Relaxed structures from a DFT study of an O vacancy near the interface of amorphous HfO2 on amorphous InGaZnO4

They can include metastable forms and reference structures, such as a clean host or a free molecule. Learned potentials proposed many of the starting structures, and made any amorphous part.

A reaction's end (Ga20H2Hf40In20O159Zn20, charge +2), relaxed in r2SCAN:
261
Lattice="11 0 0 0 11 0 0 0 26.3517" pbc="T T T"
O 6.058 8.367 0.095
In 1.796 9.373 0.152
O 5.27 0.065 0.404
O 4.381 5.739 0.451
Ga 0.922 4.371 0.74
O 3.473 8.297 0.709
In 9.49 2.313 0.894
O 0.498 7.823 0.854
Zn 5.228 2.025 1.011
O 10.377 5.513 0.986
Zn 6.956 7.463 1.589
O 7.601 9.793 1.568
O 7.173 5.422 1.766
O 8.902 7.46 1.757
In 4.875 9.59 1.828
In 9.696 9.746 1.846
O 0.78 10.247 1.82
In 1.856 1.07 1.893
O 0.737 2.872 1.978
O 1.865 5.366 2.044
Zn 7.293 0.634 2.066
O 3.668 2.165 2.198
O 6.691 2.453 2.275
Ga 8.97 5.526 2.341
In 3.651 6.618 2.252
Ga 0.678 6.811 2.403
O 9.302 0.875 2.591
O 9.23 3.685 2.735
O 5.399 7.773 2.792
O 3.231 10.482 2.794
Zn 2.96 3.772 2.927
Zn 6.179 4.174 2.957
O 1.97 7.846 3.156
O 5.851 10.909 3.388
O 4.504 4.886 3.476
O 10.42 6.077 3.613
Ga 1.689 9.642 3.557
Zn 4.219 0.956 3.724
In 0.123 3.907 3.803
Zn 8.17 2.468 3.908
O 10.231 9.318 3.877
O 1.236 0.613 4.066
O 7.766 6.07 4.475
In 10.214 0.41 4.606
O 1.995 4.031 4.61
In 9.195 7.67 4.652
In 5.815 7.275 4.779
Ga 6.856 10.438 4.827
O 3.697 6.865 4.912
O 6.754 3.359 4.978
O 7.342 8.714 4.95
O 8.181 0.752 5.2
O 10.235 2.66 5.199
O 3.74 1.761 5.391
O 2.111 9.478 5.418
In 3.672 4.859 5.547
Ga 7.316 4.881 5.848
In 2.034 0.643 6.098
Zn 5.418 2.212 6.081
Ga 3.026 8.044 6.108
O 5.99 0.128 6.313
O 5.702 5.69 6.272
O 10.983 10.754 6.489
O 9.959 7.565 6.569
O 4.801 8.496 6.68
Zn 0.447 8.831 6.847
Ga 10.654 3.079 6.954
Ga 7.741 1.005 7.09
O 0.106 4.792 7.434
O 8.368 4.912 7.361
O 1.872 7.457 7.394
Ga 4.897 10.167 7.462
O 1.01 1.935 7.614
O 3.336 4.527 7.561
Ga 9.788 6.108 7.634
O 6.479 2.294 7.678
Zn 5.568 6.987 7.742
O 3.155 10.728 7.707
O 9.204 2.188 7.761
O 8.473 10.6 8.028
Zn 1.781 5.627 8.092
In 10.401 0.412 8.447
O 7.217 7.281 8.688
O 0.607 9.556 8.847
In 7.803 3.489 8.919
O 5.772 10.437 9.027
Zn 2.022 2.273 9.185
Ga 4.218 4.535 9.268
O 4.521 6.45 9.257
In 7.572 9.21 9.254
Ga 2.397 10.008 9.266
O 10.273 6.689 9.36
Zn 5.495 1.4 9.452
O 3.933 2.679 9.552
O 6.105 4.482 10.007
O 3.663 8.911 10.001
O 2.409 5.397 10.098
Ga 10.901 8.357 10.094
O 2.152 0.47 10.301
O 7.179 1.964 10.265
O 10.084 0.934 10.417
Ga 3.16 7.147 10.54
O 9.03 3.977 10.574
In 6.334 6.606 10.555
O 9.272 9.053 10.607
Ga 9.632 5.701 10.796
O 1.328 2.752 10.959
O 1.406 7.915 11.074
O 6.496 8.786 11.09
Ga 4.922 9.84 11.126
O 5.061 0.668 11.316
In 8.296 0.643 11.366
Zn 0.636 0.585 11.567
In 3.385 1.83 11.592
Ga 1.705 4.41 11.627
O 8.175 6.432 11.627
Zn 6.753 3.329 11.7
O 0.005 5.21 11.909
O 4.547 6.745 11.877
O 3.486 3.913 12.138
In 9.867 3.207 12.421
In 8.567 8.441 12.551
O 0.273 9.937 12.579
O 4.227 9.403 12.798
O 7.915 2.157 12.891
Ga 4.455 5.225 12.878
Ga 1.049 8.312 12.964
O 8.083 10.498 13.043
O 6.178 4.517 13.144
O 10.752 1.528 13.201
O 2.634 0.993 13.34
O 10.379 7.467 13.345
O 2.006 6.679 13.438
Zn 5.51 8.233 13.494
O 1.156 3.889 13.59
Zn 7.755 5.78 13.698
O 7.21 7.612 13.851
O 9.371 4.571 13.973
Zn 10.241 10.692 13.966
Hf 0.208 5.704 14.105
Zn 3.253 10.297 14.156
Hf 1.391 2.094 14.452
Hf 7.412 0.957 14.629
O 4.239 5.496 14.711
O 1.835 8.835 14.752
O 5.633 2.237 15.053
Hf 2.972 7.109 15.264
O 4.7 8.185 15.333
Hf 5.658 4.218 15.37
O 8.949 10.866 15.421
O 0.644 0.282 15.55
O 8.411 2.338 15.746
O 7.323 5.197 15.676
O 6.07 10.814 15.725
O 2.846 2.586 15.841
O 1.613 5.639 15.802
O 0.074 2.759 15.943
O 10.161 6.004 15.888
O 3.334 10.696 16.075
Hf 9.158 4.25 16.171
Hf 4.479 1.252 16.495
Hf 9.983 1.125 16.614
Hf 1.306 9.709 16.724
Hf 5.818 9.034 16.764
O 7.496 8.043 16.942
O 2.38 7.824 17.142
O 10.775 8.257 17.126
O 5.361 4.261 17.313
Hf 0.543 6.392 17.392
Hf 1.716 3.309 17.458
O 10.83 4.312 17.648
O 5.055 7.388 17.921
O 10.442 10.578 17.887
O 5.812 1.435 18.02
O 8.267 4.606 17.96
Hf 6.723 6.1 18.113
Hf 9.027 8.748 18.159
O 3.433 2.262 18.259
O 9.294 1.951 18.35
O 2.256 10.215 18.387
O 2.077 5.114 18.498
O 0.995 1.914 18.639
O 5.081 9.886 18.551
O 7.931 10.386 18.592
Hf 3.542 8.452 19.01
Hf 5.189 3.191 19.099
O 8.051 7.188 19.212
Hf 9.74 3.776 19.286
O 10.531 6.145 19.28
Hf 6.255 0.239 19.7
Hf 9.623 0.403 19.701
Hf 2.487 0.822 19.685
O 5.812 5.27 19.676
O 1.668 7.734 19.686
O 9.979 8.878 20.037
O 6.81 2.457 20.13
Hf 1.333 5.735 20.276
O 4.496 1.218 20.363
O 0.376 4.008 20.635
O 8.61 4.795 20.578
O 0.446 0.128 20.666
O 4.228 7.568 20.705
O 2.861 9.866 20.71
O 9.591 2.213 20.839
O 4.17 3.785 20.757
Hf 9.203 6.749 20.893
O 8.049 0.077 20.975
Hf 0.84 9.065 21.041
O 2.216 2 21.385
Hf 4.684 5.658 21.523
O 5.807 9.94 21.474
Hf 7.507 3.501 21.698
O 0.141 6.972 21.713
Hf 0.337 2.341 21.881
O 2.528 5.748 21.884
O 7.904 7.972 21.9
Hf 4.098 2.309 22.276
O 6.526 5.214 22.256
Hf 4.043 9.171 22.335
Hf 7.509 9.876 22.486
O 2.042 8.468 22.722
O 6.149 2.355 22.845
O 10.353 9.391 22.818
O 3.93 0.198 22.866
O 8.972 5.795 22.881
H 10.103 8.476 23.004
O 4.195 4.276 23.168
O 5.138 7.462 23.161
O 8.639 3.051 23.328
Hf 1.526 6.664 23.356
O 0.522 0.962 23.497
O 0.434 3.598 23.47
Hf 7.225 6.723 23.561
O 8.544 0.274 23.853
O 7.441 8.718 24.244
O 3.263 2.172 24.254
O 6.169 0.157 24.423
Hf 9.662 4.522 24.391
Hf 10.298 10.706 24.525
Hf 7.284 2.001 24.586
O 3.894 9.29 24.588
O 2.97 6.272 24.656
O 10.984 6.313 24.687
Hf 4.134 0.276 24.866
O 5.857 5.773 24.887
H 0.922 9.372 24.942
Hf 1.264 2.18 25.013
Hf 4.077 4.336 25.138
O 8.395 6.136 25.306
Hf 4.54 7.394 25.365
O 5.573 2.94 25.664
O 8.275 3.52 25.748
Hf 7.213 10.004 25.848
O 10.795 3.448 25.871
O 9.428 9.316 25.941
O 10.82 0.95 26.016
O 2.319 3.745 26.02
O 2.438 0.554 26.138
Hf 9.877 7.229 26.18
O 7.925 0.971 26.34
Zn 6.924 4.869 26.274

A reaction's end (Ga20H2Hf40In20O159Zn20, charge +2), relaxed in r2SCAN:
261
Lattice="11 0 0 0 11 0 0 0 26.3517" pbc="T T T"
O 7.941 0.994 0.03
O 6.046 8.359 0.007
In 1.734 9.348 0.216
O 4.335 5.751 0.435
O 5.24 0.057 0.46
Ga 0.861 4.365 0.67
O 3.446 8.301 0.679
In 9.545 2.26 0.872
O 10.276 5.431 0.853
O 0.405 7.825 0.901
Zn 5.191 2.011 1.024
Zn 6.907 7.447 1.524
O 7.585 9.771 1.521
O 8.849 7.425 1.729
O 7.119 5.403 1.757
In 4.849 9.578 1.84
In 9.671 9.754 1.842
O 0.651 2.834 1.901
O 0.77 10.218 1.884
Zn 7.269 0.618 2.04
In 1.824 1.045 2.001
O 1.797 5.352 1.991
O 3.62 2.157 2.215
In 3.62 6.607 2.227
O 6.607 2.413 2.346
Ga 8.938 5.482 2.251
Ga 0.656 6.804 2.422
O 9.283 0.844 2.607
O 9.187 3.654 2.71
O 5.372 7.753 2.766
Zn 2.931 3.791 2.892
O 3.219 10.46 2.852
Zn 6.152 4.171 2.979
O 1.972 7.819 3.145
O 5.844 10.88 3.388
O 4.464 4.896 3.463
O 10.37 6.044 3.553
Ga 1.68 9.607 3.591
Zn 4.242 0.959 3.736
In 0.072 3.881 3.767
Zn 8.115 2.446 3.89
O 10.192 9.288 3.875
O 1.205 0.612 4.096
O 7.714 6.059 4.483
In 10.176 0.388 4.616
O 1.949 4.041 4.561
In 9.146 7.64 4.628
In 5.779 7.254 4.763
Ga 6.831 10.424 4.84
O 3.665 6.86 4.931
O 6.722 3.354 4.986
O 7.303 8.696 4.955
O 8.15 0.745 5.205
O 10.212 2.65 5.191
O 3.713 1.771 5.39
O 2.063 9.448 5.442
In 3.625 4.847 5.541
Ga 7.281 4.873 5.858
In 2.011 0.643 6.111
Zn 5.389 2.214 6.093
Ga 3.008 8.031 6.145
O 5.959 0.129 6.315
O 5.662 5.674 6.275
O 9.944 7.547 6.537
O 10.956 10.755 6.492
O 4.778 8.495 6.689
Zn 0.415 8.825 6.841
Ga 10.632 3.077 6.943
Ga 7.72 1.008 7.091
O 0.083 4.788 7.425
O 8.346 4.912 7.361
O 1.844 7.453 7.423
Ga 4.878 10.165 7.47
O 0.989 1.937 7.612
O 3.299 4.512 7.554
Ga 9.767 6.107 7.623
O 6.46 2.294 7.682
Zn 5.562 6.984 7.732
O 3.133 10.723 7.706
O 9.184 2.189 7.756
O 8.454 10.602 8.027
Zn 1.752 5.62 8.105
In 10.379 0.418 8.451
O 7.208 7.281 8.681
O 0.586 9.567 8.839
In 7.789 3.492 8.92
O 5.76 10.441 9.028
Zn 2.012 2.276 9.177
O 4.507 6.448 9.241
Ga 4.203 4.537 9.258
O 10.259 6.695 9.345
In 7.559 9.21 9.25
Ga 2.377 10.004 9.271
Zn 5.485 1.403 9.448
O 3.923 2.679 9.542
O 6.093 4.484 9.999
O 3.658 8.915 9.993
O 2.399 5.397 10.091
Ga 10.887 8.361 10.081
O 2.144 0.474 10.296
O 7.167 1.97 10.267
O 10.064 0.951 10.421
In 6.324 6.605 10.548
Ga 3.153 7.148 10.528
O 9.031 3.981 10.559
O 9.262 9.062 10.599
Ga 9.627 5.705 10.786
O 1.321 2.754 10.953
O 1.401 7.931 11.047
O 6.489 8.787 11.084
Ga 4.915 9.841 11.121
O 5.055 0.67 11.313
In 8.275 0.641 11.367
Zn 0.628 0.61 11.559
In 3.382 1.835 11.584
Ga 1.706 4.411 11.621
O 8.171 6.436 11.617
Zn 6.734 3.326 11.702
O 0.006 5.217 11.891
O 4.542 6.749 11.859
O 3.492 3.92 12.122
In 9.86 3.204 12.401
In 8.565 8.448 12.546
O 0.277 9.955 12.562
O 4.228 9.406 12.797
O 7.91 2.161 12.889
Ga 4.448 5.237 12.873
Ga 1.06 8.335 12.943
O 8.059 10.498 13.041
O 6.168 4.521 13.136
O 10.763 1.546 13.206
O 2.643 1.013 13.342
O 10.386 7.487 13.315
O 2.02 6.713 13.403
Zn 5.523 8.257 13.503
O 1.176 3.909 13.579
Zn 7.751 5.776 13.679
O 7.215 7.612 13.847
O 9.38 4.573 13.948
Zn 10.269 10.699 13.968
Hf 0.214 5.726 14.069
Zn 3.266 10.321 14.154
Hf 1.405 2.12 14.451
Hf 7.415 0.961 14.629
O 4.241 5.521 14.703
O 1.842 8.866 14.741
O 5.635 2.248 15.07
Hf 2.981 7.152 15.243
O 4.718 8.216 15.34
Hf 5.649 4.232 15.373
O 8.963 10.87 15.405
O 0.658 0.293 15.54
O 8.424 2.34 15.741
O 7.329 5.192 15.651
O 1.607 5.695 15.741
O 6.085 10.832 15.744
O 10.146 6.021 15.846
O 2.857 2.6 15.857
O 0.085 2.759 15.942
Hf 9.162 4.256 16.143
O 3.344 10.722 16.071
Hf 4.498 1.263 16.525
Hf 9.996 1.125 16.598
Hf 1.339 9.741 16.735
Hf 5.849 9.046 16.781
O 7.523 8.044 16.951
O 2.392 7.86 17.132
O 10.783 8.289 17.099
O 5.382 4.276 17.318
Hf 0.527 6.414 17.323
Hf 1.739 3.307 17.476
O 10.849 4.335 17.615
O 8.285 4.614 17.94
O 5.073 7.41 17.915
O 10.496 10.595 17.883
O 5.853 1.453 18.043
Hf 6.743 6.122 18.115
Hf 9.048 8.745 18.178
O 9.316 1.962 18.344
O 3.46 2.278 18.287
O 2.115 5.164 18.41
O 2.334 10.255 18.391
O 5.133 9.903 18.57
O 7.976 10.39 18.592
O 1.01 1.916 18.66
Hf 3.562 8.504 19.005
Hf 5.231 3.2 19.107
Hf 9.773 3.781 19.245
O 10.557 6.221 19.218
O 8.083 7.179 19.213
Hf 6.34 0.269 19.726
Hf 9.743 0.451 19.693
Hf 2.493 0.808 19.743
O 5.823 5.296 19.674
O 1.68 7.828 19.706
O 9.962 8.89 20.083
O 6.852 2.474 20.167
Hf 1.4 5.84 20.17
O 4.526 1.192 20.397
O 0.448 4.095 20.501
O 0.557 0.059 20.593
O 8.651 4.774 20.564
O 4.302 7.607 20.677
O 9.753 2.256 20.848
O 4.245 3.754 20.777
O 2.913 9.847 20.779
O 8.157 0.179 20.94
Hf 9.258 6.693 20.897
Hf 0.763 9.073 21.127
O 2.208 2.048 21.451
Hf 4.708 5.665 21.505
O 6.032 9.918 21.511
Hf 7.562 3.509 21.744
O 0.182 6.907 21.702
O 2.603 5.752 21.755
O 7.899 7.841 21.846
Hf 0.396 2.659 21.947
Hf 4.273 9.184 22.238
Hf 4.146 2.281 22.289
O 6.529 5.176 22.271
Hf 7.937 9.768 22.367
O 10.266 9.591 22.738
O 1.999 8.336 22.826
O 4.02 0.191 22.857
O 6.195 2.403 22.894
O 8.95 5.751 22.891
O 5.132 7.389 23.117
O 4.143 4.239 23.178
O 0.498 4.223 23.277
Hf 1.384 6.182 23.337
O 8.739 3.045 23.358
Hf 7.198 6.726 23.542
O 0.455 1.268 23.571
H 1.967 8.851 23.648
O 8.493 0.264 23.913
O 7.4 8.777 24.132
O 3.304 2.099 24.312
Hf 10.301 10.718 24.409
Hf 9.621 4.606 24.47
O 3.902 9.25 24.501
O 6.135 0.295 24.561
Hf 7.313 2.03 24.623
O 2.906 6.217 24.626
O 10.935 6.369 24.765
Hf 4.161 0.219 24.874
O 5.814 5.758 24.877
H 0.972 9.423 24.937
Hf 4.07 4.323 25.142
Hf 1.391 2.011 25.217
O 8.324 6.182 25.295
Hf 4.492 7.37 25.322
O 5.601 3.018 25.742
O 10.852 3.361 25.714
O 8.286 3.546 25.793
Hf 7.223 10.022 25.795
O 9.413 9.348 25.889
O 10.882 0.825 26.092
O 2.331 3.708 26.059
O 2.476 0.485 26.214
Hf 9.795 7.29 26.165
Zn 6.837 4.816 26.284

A reaction's end (Ga20H2Hf40In20O159Zn20, charge +2), relaxed in r2SCAN:
261
Lattice="11 0 0 0 11 0 0 0 26.3517" pbc="T T T"
O 7.889 0.989 0.01
O 6.035 8.389 0.069
In 1.739 9.376 0.161
O 5.227 0.065 0.444
O 4.351 5.74 0.451
Ga 0.89 4.334 0.738
O 3.429 8.299 0.699
In 9.495 2.222 0.867
O 10.328 5.484 0.941
O 0.468 7.813 0.885
Zn 5.185 2.037 1.002
Zn 6.931 7.448 1.537
O 7.6 9.788 1.53
O 8.891 7.478 1.748
O 7.157 5.42 1.754
In 4.829 9.567 1.826
O 0.681 10.22 1.848
In 1.819 1.036 1.927
Zn 7.238 0.621 2.045
O 0.695 2.831 1.979
O 1.818 5.345 2.042
In 9.601 9.647 2.09
O 3.628 2.149 2.203
In 3.626 6.603 2.237
O 6.631 2.433 2.305
Ga 8.948 5.501 2.322
Ga 0.67 6.803 2.43
O 9.254 0.841 2.647
O 9.208 3.661 2.724
O 5.383 7.752 2.773
O 3.185 10.467 2.795
Zn 2.942 3.758 2.937
Zn 6.159 4.176 2.958
O 1.959 7.833 3.177
O 5.83 10.871 3.392
O 4.479 4.882 3.474
O 10.386 6.059 3.597
Ga 1.662 9.626 3.592
Zn 4.213 0.944 3.716
In 0.094 3.878 3.799
Zn 8.123 2.435 3.873
O 10.246 9.274 4.032
O 1.21 0.594 4.088
O 7.745 6.038 4.485
O 1.967 4.033 4.606
In 10.201 0.435 4.676
In 9.172 7.605 4.73
In 5.796 7.251 4.764
Ga 6.834 10.421 4.842
O 3.683 6.856 4.922
O 7.329 8.693 4.924
O 6.736 3.338 4.977
O 8.159 0.734 5.222
O 10.23 2.652 5.223
O 3.728 1.752 5.384
O 2.117 9.472 5.438
In 3.648 4.851 5.555
Ga 7.295 4.848 5.861
In 2.038 0.634 6.119
Zn 5.406 2.192 6.084
Ga 3.027 8.035 6.13
O 5.97 0.113 6.322
O 5.686 5.672 6.272
O 10.993 10.75 6.525
O 9.948 7.551 6.625
O 4.803 8.48 6.689
Zn 0.441 8.822 6.874
Ga 10.65 3.076 6.978
Ga 7.732 0.993 7.108
O 8.356 4.895 7.367
O 1.864 7.449 7.406
O 0.092 4.787 7.463
Ga 4.892 10.146 7.48
O 1.013 1.936 7.621
O 3.319 4.518 7.566
O 6.472 2.286 7.678
Ga 9.766 6.091 7.682
Zn 5.579 6.97 7.743
O 3.154 10.716 7.723
O 9.2 2.176 7.775
O 8.474 10.587 8.034
Zn 1.77 5.623 8.115
In 10.398 0.409 8.473
O 7.231 7.262 8.687
In 7.797 3.48 8.93
O 0.603 9.551 8.866
O 5.782 10.428 9.031
Zn 2.026 2.271 9.19
Ga 4.214 4.53 9.274
O 4.524 6.442 9.255
In 7.576 9.193 9.258
Ga 2.394 9.998 9.284
O 10.274 6.687 9.389
Zn 5.494 1.39 9.452
O 3.938 2.67 9.547
O 6.104 4.474 10.009
O 3.672 8.903 10
O 2.412 5.392 10.103
Ga 10.901 8.357 10.118
O 2.155 0.466 10.306
O 7.176 1.955 10.265
O 10.079 0.943 10.435
Ga 3.166 7.141 10.546
O 9.031 3.975 10.575
In 6.336 6.595 10.561
O 9.269 9.056 10.615
Ga 9.633 5.695 10.819
O 1.336 2.748 10.96
O 1.419 7.918 11.076
O 6.498 8.77 11.085
Ga 4.929 9.829 11.131
O 5.067 0.657 11.315
In 8.285 0.63 11.369
Zn 0.643 0.595 11.575
In 3.396 1.826 11.591
Ga 1.715 4.402 11.636
O 8.174 6.429 11.637
Zn 6.748 3.32 11.706
O 0.013 5.199 11.912
O 4.55 6.739 11.874
O 3.505 3.909 12.125
In 9.864 3.195 12.418
In 8.573 8.441 12.564
O 0.27 9.932 12.564
O 4.237 9.395 12.801
O 7.918 2.152 12.886
Ga 4.458 5.223 12.882
Ga 1.062 8.315 12.966
O 8.052 10.49 13.04
O 6.179 4.514 13.142
O 10.769 1.534 13.206
O 2.645 0.99 13.335
O 10.39 7.465 13.332
O 2.018 6.682 13.433
Zn 5.524 8.24 13.513
O 1.19 3.896 13.586
Zn 7.758 5.773 13.696
O 7.219 7.608 13.86
O 9.386 4.566 13.964
Zn 10.271 10.693 13.968
Hf 0.221 5.702 14.098
Zn 3.272 10.3 14.159
Hf 1.417 2.103 14.452
Hf 7.416 0.95 14.626
O 4.247 5.502 14.711
O 1.845 8.844 14.742
O 5.642 2.24 15.059
Hf 2.979 7.118 15.262
O 4.707 8.194 15.342
Hf 5.661 4.22 15.377
O 8.965 10.864 15.401
O 0.662 0.289 15.532
O 8.425 2.338 15.726
O 7.334 5.186 15.657
O 6.081 10.819 15.733
O 2.868 2.595 15.841
O 1.62 5.647 15.792
O 0.092 2.766 15.93
O 10.164 6.009 15.872
O 3.349 10.705 16.07
Hf 9.165 4.252 16.16
Hf 4.496 1.255 16.506
Hf 9.998 1.135 16.585
Hf 1.314 9.718 16.72
Hf 5.823 9.04 16.781
O 7.49 8.03 16.937
O 2.381 7.836 17.136
O 10.779 8.268 17.101
O 5.375 4.279 17.32
Hf 0.546 6.404 17.377
Hf 1.735 3.323 17.457
O 10.846 4.323 17.628
O 8.277 4.617 17.949
O 5.057 7.405 17.934
O 10.47 10.594 17.86
O 5.835 1.453 18.027
Hf 6.728 6.118 18.122
Hf 9.03 8.75 18.141
O 9.312 1.976 18.316
O 3.452 2.27 18.262
O 2.278 10.233 18.371
O 2.097 5.133 18.48
O 1.008 1.939 18.644
O 5.096 9.905 18.563
O 7.946 10.395 18.554
Hf 3.535 8.482 19.02
Hf 5.203 3.205 19.106
O 8.076 7.188 19.2
Hf 9.755 3.804 19.263
O 10.548 6.153 19.258
Hf 6.283 0.256 19.707
Hf 9.665 0.437 19.657
Hf 2.504 0.821 19.687
O 5.823 5.289 19.689
O 1.664 7.771 19.689
O 9.97 8.867 20.002
O 6.828 2.482 20.137
Hf 1.371 5.787 20.257
O 4.524 1.227 20.375
O 0.491 0.139 20.604
O 0.398 4.063 20.613
O 8.625 4.808 20.57
O 4.241 7.588 20.708
O 2.894 9.882 20.705
O 9.642 2.237 20.804
O 4.188 3.798 20.764
O 8.091 0.116 20.916
Hf 9.234 6.74 20.896
Hf 0.778 9.095 21.073
O 2.242 2.032 21.369
Hf 4.691 5.675 21.532
O 5.907 9.933 21.515
Hf 7.522 3.524 21.701
O 0.157 6.935 21.701
Hf 0.373 2.437 21.841
O 2.545 5.782 21.886
O 7.841 7.858 21.858
Hf 4.11 2.316 22.28
O 6.52 5.206 22.28
Hf 4.094 9.192 22.307
Hf 7.721 9.784 22.378
O 10.227 9.473 22.602
O 2.026 8.508 22.723
O 3.948 0.211 22.863
O 6.155 2.393 22.855
O 8.966 5.749 22.9
O 4.175 4.274 23.176
O 5.127 7.449 23.162
O 8.668 3.018 23.305
Hf 1.506 6.702 23.335
O 0.595 1.009 23.407
O 0.423 3.619 23.483
Hf 7.22 6.718 23.569
O 8.497 0.269 23.832
Hf 10.345 10.666 24.136
O 7.466 8.756 24.218
O 3.25 2.161 24.274
Hf 9.661 4.498 24.38
O 6.11 0.264 24.511
Hf 7.282 2.019 24.57
O 3.9 9.292 24.571
O 2.945 6.273 24.654
O 10.995 6.279 24.707
Hf 4.101 0.273 24.869
O 5.838 5.788 24.895
H 0.877 9.316 24.929
Hf 1.242 2.124 25.031
Hf 4.033 4.343 25.139
O 8.375 6.168 25.32
Hf 4.514 7.396 25.342
O 5.569 3.011 25.704
O 8.268 3.529 25.722
Hf 7.157 10.051 25.806
O 10.758 0.816 25.908
O 10.776 3.368 25.887
O 9.47 9.44 25.896
O 2.285 3.717 26.024
O 2.39 0.532 26.159
Hf 9.902 7.176 26.162
Zn 6.875 4.824 26.265
H 9.981 10.216 26.266
